Relaxed structures from a DFT study of these cases:
- In on Si's site with added H near the interface of SiO2 on Si(001)
- In on Si's site near the interface of SiO2 on Si(001)

They can include metastable forms and reference structures, such as a clean host or a free molecule. Learned potentials proposed many of the starting structures, and made any amorphous part.

A periodic cell (H7InO86Si165), relaxed in r2SCAN:
259
Lattice="12.1738 0 0 0 12.1738 0 -0.3008 0.1299 29.8115" pbc="T T T"
O 5.982 6.066 0.096
Si 9.371 11.246 0.108
O 3.819 1.386 0.203
Si 2.473 8.947 0.403
Si 2.269 0.922 0.533
O 10.431 10.085 0.471
Si 4.494 5.55 0.636
Si 11.741 7.674 0.627
Si 7.126 10.563 0.623
Si 5.296 1.921 0.692
Si 11.92 3.908 0.722
Si 7.469 6.615 0.665
Si 9.572 3.283 0.885
O 9.892 0.302 1.007
Si 2.332 10.981 1.675
Si 3.531 7.339 1.821
Si 6.124 0.078 1.915
Si 1.129 2.435 1.94
Si 7.213 8.585 1.925
Si 10.921 9.429 1.917
Si 8.427 4.966 2.026
Si 12.117 5.865 1.976
Si 4.832 3.734 2.066
Si 9.674 1.394 2.211
Si 4.183 11.56 3.137
Si 5.337 8.009 3.237
Si 0.527 10.415 3.158
Si 2.93 3.14 3.31
Si 1.778 6.638 3.256
Si 9.051 9.088 3.319
Si 7.815 0.688 3.423
Si 11.596 1.78 3.438
Si 6.657 4.285 3.4
Si 10.262 5.553 3.377
Si 1.137 8.548 4.538
Si 3.557 1.22 4.554
Si 6.005 6.178 4.635
Si 4.759 9.806 4.62
Si 10.894 3.676 4.68
Si 2.379 4.916 4.719
Si 8.451 10.957 4.653
Si -0.036 12.11 4.715
Si 7.219 2.485 4.775
Si 9.666 7.342 4.751
Si 1.792 0.609 6.011
Si 5.345 1.845 6.006
Si 0.534 4.303 6.039
Si 4.216 5.528 6.036
Si 7.814 6.735 6.049
Si 11.535 7.969 6.013
Si 2.941 9.156 5.969
Si 6.602 10.376 5.996
Si 10.269 11.548 6.029
Si 9.084 3.067 6.061
Si 6.003 0.037 7.36
Si 9.676 1.216 7.378
Si 1.155 2.454 7.363
Si 4.79 3.677 7.381
Si 8.451 4.897 7.393
Si -0.061 6.132 7.384
Si 3.579 7.353 7.375
Si 7.208 8.565 7.388
Si 10.891 9.756 7.41
Si 2.37 10.968 7.376
Si 7.834 0.645 8.729
Si 11.499 1.835 8.718
Si 2.964 3.086 8.742
Si 6.631 4.264 8.74
Si 10.282 5.516 8.739
Si 1.764 6.719 8.742
Si 9.041 9.151 8.748
Si 4.192 11.596 8.725
Si 5.403 7.942 8.758
Si 0.543 10.393 8.754
Si -0.06 0.053 10.117
Si 3.568 1.251 10.091
Si 7.246 2.462 10.123
Si 10.894 3.659 10.073
Si 2.374 4.901 10.124
Si 6.023 6.083 10.104
Si 9.63 7.313 10.103
Si 1.136 8.543 10.083
Si 4.814 9.796 10.083
Si 8.448 11.002 10.089
Si 5.391 1.854 11.448
Si 0.539 4.239 11.446
Si 11.463 7.931 11.418
Si 2.979 9.174 11.391
Si 1.756 0.666 11.495
Si 9.077 3.11 11.479
Si 4.214 5.5 11.489
Si 7.832 6.68 11.508
Si 6.631 10.401 11.457
Si 10.268 11.635 11.452
Si 12.006 6.058 12.713
Si 3.714 7.436 12.746
Si 9.693 1.302 12.836
Si 7.25 8.566 12.792
Si 10.839 9.766 12.75
Si 2.356 10.955 12.768
Si 6.005 12.225 12.82
Si 1.184 2.479 12.922
Si 4.798 3.643 12.861
Si 8.435 4.868 12.942
In 1.908 6.368 14.112
Si 9.029 9.222 14.133
Si 0.487 10.358 14.065
Si 4.17 11.508 14.13
Si 7.824 0.767 14.155
Si 10.336 5.522 14.216
Si 5.458 7.989 14.169
Si 11.5 1.893 14.256
Si 3.075 2.951 14.322
Si 6.571 4.216 14.285
H 0.824 7.39 15.413
Si 8.354 11.089 15.425
Si 5.995 6.156 15.495
Si 9.745 7.445 15.48
Si -0.107 12.125 15.473
Si 3.623 1.048 15.612
Si 4.789 9.753 15.562
Si 10.957 3.728 15.662
Si 7.161 2.399 15.762
Si 2.643 4.677 15.85
Si 0.884 8.845 15.81
Si 7.956 6.598 16.658
Si 1.808 0.117 16.83
Si 6.443 10.926 16.794
Si 10.202 11.503 16.776
Si 8.915 3.562 16.902
Si 2.863 9.388 16.891
Si 5.545 1.049 17.016
Si 0.695 4.319 17.029
O 8.327 5.078 17.14
Si 4.445 5.519 17.132
Si 11.094 8.606 17.073
O 2.431 10.882 17.413
O 10.464 10.043 17.5
O 0.385 5.823 17.605
H 9.962 0.343 17.836
H 5.118 4.426 17.9
O 7.831 7.614 17.932
O 1.252 0.831 18.183
O 3.086 8.396 18.185
O 6.909 10.163 18.186
O 9.241 3.103 18.443
O 0.93 3.408 18.375
O 11.281 7.867 18.51
Si 4.176 7.293 18.697
Si 7.042 8.684 18.84
Si 11.709 6.356 18.874
O 10.389 5.454 19.027
O 5.543 8.108 19.023
Si 1.562 2.113 19.105
Si 4.594 1.366 19.215
O 3.181 2.215 19.25
Si 9.685 4.131 19.624
O 4.318 12.04 19.817
O 5.612 2.154 20.204
O 0.449 6.331 20.188
O 3.721 6.716 20.169
O 7.859 8.814 20.223
O 0.799 1.912 20.519
O 10.773 3.389 20.524
O 8.409 4.621 20.46
H 2.14 10.993 20.597
O 6.076 5.72 20.816
O 7.995 1.476 21.076
H 2.43 7.952 21.135
O 8.706 11.15 21.142
Si 3.465 11.391 21.062
O 10.586 0.855 21.169
Si 11.541 2.172 21.226
Si 4.712 6.351 21.421
Si 6.547 2.034 21.519
Si 7.275 4.92 21.545
Si 8.134 9.696 21.551
Si 9.096 0.444 21.665
Si 0.557 6.93 21.681
O 4.227 10.103 21.681
O 1.735 8.028 21.797
O 6.727 3.516 22.144
O 11.334 7.634 22.067
O 3.34 0.347 22.218
O 5.066 7.698 22.227
O 4.009 5.235 22.349
O 6.735 9.807 22.34
O 9.219 9.039 22.53
O 5.859 1.066 22.634
Si 5.242 9.26 22.602
O 0.792 5.655 22.651
O 11.777 2.636 22.757
O 7.784 5.843 22.776
Si 4.337 1.128 23.216
O 3.901 2.678 23.185
O 9.975 4.571 23.212
Si 10.41 8.232 23.234
O 9.004 0.549 23.279
Si 3.879 4.223 23.605
Si 10.998 3.509 23.876
Si 8.963 5.652 23.87
O 9.749 7.037 24.118
Si 1.079 5.297 24.192
O 11.308 9.144 24.232
O 4.978 9.434 24.2
O 2.458 4.489 24.314
O 11.283 0.234 24.465
Si 9.835 0.938 24.601
O 4.251 0.441 24.686
O 5.049 4.501 24.698
O 10.087 2.524 24.773
O -0.093 4.323 24.758
O 1.14 6.665 25.034
O 1.693 11.995 24.958
O 4.812 7.047 25.132
O 8.39 5.109 25.27
Si 5.437 8.504 25.451
O 7.065 8.489 25.595
Si 0.217 12.161 25.604
Si 11.185 9.38 25.84
Si 3.084 12.271 25.758
O 9.049 0.442 25.898
Si 4.95 5.618 25.868
O 9.59 9.43 26.088
O -0.241 10.755 26.305
Si 1.119 7.374 26.483
O 2.265 8.517 26.503
O 0.312 1.324 26.558
O 11.866 8.137 26.646
Si 8.075 9.258 26.611
O 2.91 1.393 26.725
Si 7.752 5.066 26.746
O 3.307 11.001 26.727
O 3.677 5.261 26.776
O 6.285 5.743 26.759
O 7.45 10.741 26.816
O 4.824 8.972 26.879
O 7.458 3.541 27.177
Si 8.269 12.086 27.185
Si 3.327 9.476 27.254
Si 1.558 1.928 27.451
O 1.752 3.549 27.61
O 1.381 6.206 27.595
O 7.26 1.023 27.764
Si 2.476 5.006 27.815
O 8.74 5.86 27.762
O 8.178 8.459 28.011
Si 7.284 2.509 28.4
O 9.325 11.722 28.354
Si 8.746 7.144 28.786
O 3.029 9.38 28.844
O 1.272 1.208 28.876
H -0.155 4.278 29.125
O 5.893 2.616 29.237
H 6.041 10.476 29.19
O 8.564 2.788 29.341
O 3.157 5.15 29.28
O 10.276 7.417 29.317
O 0.678 8.454 29.808

A periodic cell (H7InO86Si165), relaxed in r2SCAN:
259
Lattice="12.1738 0 0 0 12.1738 0 -0.3008 0.1299 29.8115" pbc="T T T"
O 0.979 8.33 0.003
O 5.982 6.073 0.103
Si 9.371 11.25 0.118
O 3.818 1.393 0.211
Si 2.473 8.953 0.41
Si 2.269 0.927 0.541
O 10.431 10.089 0.479
Si 4.494 5.556 0.642
Si 11.741 7.678 0.634
Si 7.126 10.569 0.632
Si 5.296 1.927 0.699
Si 11.919 3.913 0.728
Si 7.47 6.622 0.671
Si 9.571 3.287 0.891
O 9.895 0.304 1.018
Si 2.332 10.987 1.682
Si 3.53 7.344 1.828
Si 6.123 0.085 1.922
Si 1.127 2.44 1.948
Si 7.213 8.591 1.932
Si 10.92 9.432 1.924
Si 8.428 4.973 2.03
Si 12.117 5.87 1.982
Si 4.832 3.741 2.072
Si 9.674 1.4 2.219
Si 4.182 11.568 3.144
Si 5.337 8.015 3.243
Si 0.525 10.421 3.164
Si 2.928 3.148 3.315
Si 1.777 6.644 3.262
Si 9.051 9.095 3.327
Si 7.814 0.696 3.431
Si 11.594 1.789 3.447
Si 6.658 4.294 3.404
Si 10.262 5.56 3.383
Si 1.136 8.554 4.543
Si 3.556 1.228 4.56
Si 6.005 6.185 4.641
Si 4.76 9.813 4.626
Si 10.89 3.685 4.691
Si 2.377 4.923 4.726
Si 8.451 10.965 4.661
Si -0.039 12.116 4.72
Si 7.221 2.496 4.78
Si 9.666 7.348 4.757
Si 1.789 0.616 6.015
Si 5.346 1.856 6.008
Si 0.532 4.311 6.047
Si 4.215 5.536 6.041
Si 11.533 7.976 6.02
Si 2.94 9.163 5.973
Si 6.602 10.381 6.003
Si 10.268 11.557 6.039
Si 9.08 3.077 6.074
Si 7.815 6.74 6.055
Si 6.008 0.05 7.357
Si 9.677 1.226 7.389
Si 1.151 2.459 7.368
Si 4.787 3.685 7.386
Si 8.447 4.907 7.408
Si -0.065 6.139 7.39
Si 3.578 7.36 7.378
Si 7.214 8.569 7.395
Si 10.889 9.763 7.417
Si 2.368 10.975 7.379
Si 7.834 0.65 8.735
Si 11.499 1.847 8.732
Si 2.962 3.088 8.744
Si 1.761 6.73 8.744
Si 4.194 11.618 8.713
Si 6.622 4.273 8.754
Si 10.282 5.524 8.752
Si 5.404 7.948 8.759
Si 9.043 9.156 8.76
Si 0.541 10.4 8.761
Si -0.06 0.059 10.126
Si 3.566 1.258 10.098
Si 7.243 2.465 10.127
Si 10.897 3.673 10.091
Si 2.356 4.902 10.117
Si 6.011 6.095 10.123
Si 9.638 7.321 10.12
Si 1.135 8.549 10.089
Si 4.838 9.825 10.058
Si 8.456 11.01 10.1
Si 11.471 7.94 11.445
Si 2.999 9.224 11.351
Si 1.757 0.668 11.502
Si 5.393 1.853 11.454
Si 9.073 3.107 11.483
Si 0.546 4.247 11.467
Si 4.189 5.465 11.493
Si 7.832 6.682 11.518
Si 6.636 10.41 11.463
Si 10.275 11.637 11.466
Si 12.013 6.059 12.73
Si 3.809 7.471 12.653
Si 6.007 0.055 12.833
Si 9.694 1.304 12.844
Si 7.252 8.571 12.797
Si 10.859 9.778 12.776
Si 2.356 10.96 12.782
Si 1.179 2.481 12.928
Si 4.796 3.633 12.875
Si 8.415 4.855 12.944
H 2.587 7.433 13.517
Si 9.033 9.222 14.139
Si 0.508 10.354 14.106
Si 4.171 11.518 14.141
Si 7.83 0.765 14.168
Si 10.31 5.511 14.204
Si 5.467 8.003 14.196
Si 11.498 1.898 14.265
Si 3.067 2.955 14.32
Si 6.563 4.214 14.299
In 1.388 6.495 14.684
Si 8.367 11.086 15.439
Si 5.989 6.155 15.508
Si 9.743 7.433 15.474
Si -0.092 12.138 15.472
Si 3.621 1.061 15.622
Si 4.772 9.766 15.582
Si 10.954 3.726 15.671
Si 0.957 8.743 15.749
Si 7.162 2.398 15.774
Si 2.648 4.649 15.868
Si 7.958 6.599 16.665
Si 1.809 0.126 16.846
Si 6.448 10.926 16.797
Si 10.237 11.48 16.772
Si 8.914 3.563 16.913
Si 2.832 9.414 16.908
Si 5.546 1.048 17.023
Si 11.171 8.567 17.014
Si 0.705 4.266 17.064
Si 4.431 5.533 17.146
O 8.323 5.077 17.15
O 10.54 10.008 17.442
O 2.468 10.918 17.449
O 0.402 5.782 17.616
H 9.99 0.286 17.864
H 5.117 4.445 17.91
O 7.829 7.615 17.937
O 1.236 0.832 18.197
O 3.078 8.422 18.205
O 6.912 10.166 18.191
O 0.916 3.392 18.431
O 9.244 3.103 18.453
O 11.315 7.846 18.471
Si 4.165 7.314 18.705
Si 7.042 8.686 18.845
Si 11.723 6.344 18.872
O 10.4 5.447 19.036
O 5.542 8.114 19.026
Si 1.561 2.091 19.14
Si 4.602 1.359 19.227
O 3.181 2.194 19.272
Si 9.694 4.127 19.636
O 4.343 12.034 19.835
O 5.616 2.159 20.21
O 0.456 6.334 20.192
O 3.722 6.724 20.176
O 7.857 8.816 20.23
O 10.779 3.378 20.534
O 8.419 4.622 20.471
O 0.804 1.888 20.556
H 2.148 11 20.593
O 6.079 5.721 20.819
O 7.997 1.478 21.087
H 2.43 7.957 21.145
Si 3.473 11.388 21.069
O 10.585 0.849 21.19
Si 11.541 2.163 21.247
O 8.701 11.151 21.155
Si 4.715 6.352 21.424
Si 6.55 2.038 21.527
Si 7.279 4.924 21.55
Si 8.131 9.695 21.559
Si 9.093 0.444 21.68
Si 0.557 6.93 21.686
O 4.221 10.095 21.692
O 1.739 8.022 21.813
O 11.335 7.638 22.069
O 3.345 0.343 22.226
O 6.73 3.521 22.151
O 5.072 7.694 22.237
O 4.01 5.234 22.349
O 6.733 9.807 22.349
O 9.216 9.036 22.536
O 5.861 1.072 22.643
Si 5.241 9.256 22.611
O 0.781 5.654 22.658
O 11.773 2.635 22.776
O 7.786 5.849 22.781
Si 4.338 1.13 23.223
O 3.898 2.679 23.189
O 9.973 4.571 23.222
Si 10.411 8.233 23.237
O 8.996 0.553 23.294
Si 3.877 4.224 23.607
Si 10.995 3.511 23.891
Si 8.962 5.655 23.876
O 9.754 7.038 24.123
Si 1.076 5.299 24.198
O 11.308 9.147 24.235
O 4.977 9.434 24.209
O 2.456 4.493 24.316
O 11.279 0.239 24.474
Si 9.832 0.942 24.613
O 4.251 0.446 24.695
O 5.046 4.503 24.701
O 10.084 2.528 24.79
O -0.095 4.327 24.771
O 1.142 6.669 25.038
O 1.692 12.001 24.965
O 4.81 7.048 25.142
O 8.387 5.115 25.276
Si 5.436 8.504 25.46
O 7.064 8.49 25.604
Si 0.215 12.164 25.61
Si 11.185 9.382 25.843
Si 3.083 12.276 25.765
O 9.048 0.446 25.911
Si 4.948 5.618 25.874
O 9.589 9.434 26.091
O -0.241 10.756 26.31
Si 1.118 7.377 26.488
O 2.264 8.52 26.511
O 0.311 1.326 26.566
O 11.865 8.14 26.65
Si 8.076 9.261 26.617
O 2.908 1.396 26.734
O 3.306 11.004 26.732
Si 7.75 5.069 26.752
O 3.675 5.259 26.781
O 6.282 5.741 26.767
O 7.449 10.743 26.825
O 4.823 8.974 26.888
O 7.46 3.542 27.182
Si 8.266 12.089 27.196
Si 3.327 9.479 27.26
Si 1.556 1.931 27.459
O 1.75 3.551 27.62
O 1.379 6.209 27.6
O 7.256 1.025 27.774
Si 2.474 5.009 27.821
O 8.737 5.862 27.77
O 8.181 8.463 28.017
Si 7.283 2.512 28.406
O 9.323 11.727 28.365
Si 8.747 7.147 28.792
O 1.271 1.211 28.885
O 3.029 9.386 28.851
H -0.155 4.283 29.131
O 5.891 2.623 29.244
H 6.042 10.483 29.198
O 8.562 2.791 29.348
O 3.156 5.157 29.286
O 10.277 7.419 29.324

A periodic cell (H7InO86Si165, charge +1, net moment 1 μB), relaxed in r2SCAN:
259
Lattice="12.1738 0 0 0 12.1738 0 -0.3008 0.1299 29.8115" pbc="T T T"
O 0.979 8.326 0.003
O 5.98 6.068 0.101
Si 9.376 11.247 0.105
O 3.819 1.39 0.213
Si 2.474 8.949 0.397
Si 2.268 0.928 0.528
O 10.43 10.08 0.472
Si 4.491 5.553 0.63
Si 11.74 7.673 0.624
Si 7.128 10.567 0.618
Si 5.298 1.925 0.689
Si 11.915 3.911 0.719
Si 7.47 6.618 0.66
Si 9.567 3.282 0.882
O 9.9 0.295 1.017
Si 2.331 10.985 1.679
Si 3.531 7.342 1.825
Si 6.124 0.079 1.915
Si 1.122 2.439 1.942
Si 7.212 8.59 1.923
Si 10.918 9.429 1.917
Si 8.425 4.967 2.025
Si 12.116 5.865 1.981
Si 4.83 3.738 2.068
Si 9.672 1.393 2.21
Si 4.183 11.563 3.135
Si 5.337 8.013 3.235
Si 0.525 10.416 3.156
Si 2.927 3.142 3.308
Si 1.777 6.642 3.255
Si 9.048 9.089 3.319
Si 7.813 0.689 3.423
Si 11.592 1.784 3.44
Si 6.655 4.288 3.4
Si 10.258 5.554 3.377
Si 1.137 8.552 4.541
Si 3.557 1.222 4.555
Si 6.002 6.18 4.636
Si 4.759 9.809 4.621
Si 10.889 3.679 4.685
Si 2.373 4.917 4.721
Si 8.45 10.96 4.657
Si -0.039 12.112 4.715
Si 7.216 2.485 4.776
Si 9.662 7.344 4.752
Si 1.789 0.611 6.01
Si 5.342 1.848 6.008
Si 0.53 4.306 6.041
Si 4.213 5.53 6.034
Si 7.811 6.737 6.049
Si 11.531 7.973 6.012
Si 2.94 9.16 5.969
Si 6.598 10.379 5.997
Si 10.266 11.553 6.031
Si 9.079 3.069 6.063
Si 6 0.04 7.363
Si 9.672 1.22 7.383
Si 1.151 2.454 7.362
Si 4.785 3.679 7.382
Si 8.445 4.899 7.394
Si -0.067 6.136 7.383
Si 3.577 7.355 7.373
Si 7.205 8.569 7.389
Si 10.888 9.761 7.409
Si 2.369 10.972 7.376
Si 7.828 0.649 8.732
Si 11.497 1.84 8.721
Si 2.962 3.084 8.74
Si 6.628 4.264 8.742
Si 10.279 5.519 8.74
Si 1.761 6.722 8.74
Si 9.035 9.159 8.748
Si 4.186 11.601 8.726
Si 5.398 7.943 8.76
Si 0.537 10.4 8.752
Si -0.064 0.056 10.12
Si 3.564 1.254 10.096
Si 7.242 2.465 10.126
Si 10.889 3.665 10.074
Si 2.37 4.901 10.116
Si 6.022 6.086 10.103
Si 9.622 7.319 10.098
Si 1.132 8.549 10.073
Si 4.812 9.8 10.081
Si 8.445 11.007 10.093
Si 0.544 4.241 11.449
Si 11.457 7.944 11.413
Si 2.967 9.182 11.391
Si 1.752 0.669 11.498
Si 5.39 1.856 11.452
Si 9.079 3.112 11.481
Si 4.211 5.49 11.488
Si 7.829 6.684 11.514
Si 6.622 10.406 11.461
Si 10.261 11.643 11.455
Si 12.006 6.071 12.693
Si 3.717 7.436 12.722
Si 10.828 9.772 12.749
Si 6.001 0.056 12.826
Si 9.692 1.307 12.841
Si 7.233 8.568 12.791
Si 2.349 10.96 12.774
Si 1.186 2.482 12.928
Si 4.803 3.643 12.867
Si 8.445 4.872 12.94
In 1.911 6.364 14.12
Si 9.014 9.226 14.139
Si 0.473 10.364 14.072
Si 4.165 11.51 14.135
Si 7.822 0.771 14.158
Si 10.355 5.533 14.229
Si 5.439 7.985 14.187
Si 11.5 1.899 14.261
Si 3.082 2.948 14.329
Si 6.583 4.218 14.293
H 0.805 7.391 15.395
Si 8.351 11.093 15.43
Si 5.994 6.152 15.499
Si 9.744 7.453 15.479
Si -0.113 12.133 15.48
Si 3.624 1.046 15.623
Si 4.785 9.76 15.57
Si 10.961 3.732 15.669
Si 7.162 2.398 15.77
Si 0.877 8.842 15.806
Si 2.653 4.678 15.852
Si 7.957 6.603 16.668
Si 1.803 0.12 16.838
Si 6.442 10.933 16.804
Si 10.198 11.511 16.784
Si 8.916 3.564 16.91
Si 2.858 9.384 16.898
Si 5.546 1.052 17.028
Si 0.698 4.328 17.039
O 8.326 5.081 17.136
Si 4.451 5.516 17.146
Si 11.091 8.611 17.085
O 2.414 10.875 17.41
O 10.467 10.051 17.503
O 0.392 5.834 17.605
H 9.951 0.35 17.843
H 5.118 4.412 17.901
O 7.834 7.622 17.932
O 1.252 0.837 18.187
O 3.081 8.388 18.183
O 6.913 10.168 18.189
O 9.243 3.106 18.447
O 0.938 3.413 18.375
O 11.276 7.868 18.514
Si 4.177 7.294 18.709
Si 7.044 8.69 18.848
Si 11.713 6.358 18.881
O 10.397 5.449 19.018
O 5.543 8.115 19.013
Si 1.566 2.117 19.113
Si 4.595 1.367 19.228
O 3.185 2.22 19.249
Si 9.69 4.133 19.632
O 4.315 12.04 19.816
O 5.615 2.155 20.209
O 0.456 6.338 20.189
O 3.725 6.719 20.176
O 7.86 8.817 20.228
O 0.803 1.919 20.524
O 10.781 3.391 20.525
O 8.414 4.631 20.458
H 2.14 10.995 20.6
O 6.077 5.721 20.816
O 8 1.477 21.074
O 8.711 11.151 21.142
Si 3.466 11.39 21.067
O 10.59 0.858 21.168
Si 11.544 2.173 21.233
H 2.437 7.963 21.152
Si 4.717 6.351 21.43
Si 6.554 2.035 21.525
Si 7.279 4.925 21.547
Si 8.138 9.7 21.558
Si 9.1 0.446 21.666
Si 0.561 6.931 21.688
O 4.23 10.101 21.679
O 1.737 8.029 21.81
O 6.735 3.519 22.144
O 11.335 7.632 22.067
O 3.348 0.348 22.22
O 5.075 7.7 22.228
O 6.738 9.813 22.344
O 4.013 5.237 22.355
O 9.222 9.039 22.532
O 5.866 1.069 22.638
Si 5.246 9.262 22.606
O 0.794 5.652 22.652
O 11.777 2.637 22.762
O 7.788 5.849 22.776
Si 4.343 1.13 23.22
O 3.905 2.679 23.185
O 9.976 4.571 23.213
Si 10.413 8.232 23.236
O 9.005 0.553 23.279
Si 3.881 4.222 23.611
Si 10.998 3.511 23.881
Si 8.965 5.654 23.87
O 9.753 7.038 24.121
Si 1.081 5.296 24.195
O 11.313 9.145 24.232
O 4.979 9.436 24.203
O 2.46 4.488 24.319
O 11.283 0.235 24.466
Si 9.836 0.94 24.602
O 4.255 0.443 24.69
O 5.05 4.5 24.704
O 10.088 2.526 24.778
O -0.093 4.325 24.763
O 1.143 6.666 25.034
O 1.696 11.999 24.959
O 4.814 7.047 25.136
O 8.39 5.111 25.269
Si 5.439 8.504 25.453
O 7.067 8.488 25.596
Si 0.218 12.162 25.602
Si 11.189 9.382 25.839
Si 3.087 12.274 25.759
O 9.047 0.444 25.898
Si 4.953 5.619 25.872
O 9.593 9.434 26.087
O -0.238 10.756 26.306
Si 1.119 7.377 26.482
O 2.266 8.52 26.505
O 0.312 1.325 26.558
O 11.867 8.139 26.648
Si 8.08 9.258 26.609
O 2.911 1.396 26.729
Si 7.753 5.064 26.744
O 3.308 11.005 26.731
O 3.681 5.263 26.782
O 6.287 5.742 26.766
O 7.453 10.739 26.823
O 4.826 8.973 26.882
O 7.46 3.538 27.174
Si 8.27 12.086 27.184
Si 3.33 9.478 27.251
Si 1.556 1.933 27.445
O 1.75 3.552 27.613
O 1.381 6.21 27.598
O 7.258 1.019 27.77
Si 2.474 5.009 27.812
O 8.742 5.852 27.766
O 8.184 8.458 28.01
Si 7.284 2.507 28.395
O 9.329 11.728 28.356
Si 8.748 7.141 28.779
O 3.031 9.383 28.845
O 1.27 1.216 28.877
H -0.153 4.281 29.124
O 5.893 2.619 29.237
H 6.038 10.479 29.188
O 8.56 2.785 29.343
O 3.151 5.152 29.284
O 10.276 7.41 29.321
